Relaxed crystal structures

Gd4As3Te (Pm-3m), relaxed in r2SCAN:
{"group": "Pm-3m", "cell": {"a": 5.97}, "sites": [["Gd", "1a", 0, 0, 0], ["Gd", "3c", 0, 0.5, 0.5], ["As", "3d", 0.5, 0, 0], ["Te", "1b", 0.5, 0.5, 0.5]]}

Gd3ZrSbAs3 (Pm-3m), relaxed in r2SCAN:
{"group": "Pm-3m", "cell": {"a": 5.872}, "sites": [["Zr", "1a", 0, 0, 0], ["Gd", "3c", 0, 0.5, 0.5], ["As", "3d", 0.5, 0, 0], ["Sb", "1b", 0.5, 0.5, 0.5]]}

Gd3YSbAs3 (Pm-3m), relaxed in r2SCAN:
{"group": "Pm-3m", "cell": {"a": 5.976}, "sites": [["Y", "1a", 0, 0, 0], ["Gd", "3c", 0, 0.5, 0.5], ["As", "3d", 0.5, 0, 0], ["Sb", "1b", 0.5, 0.5, 0.5]]}
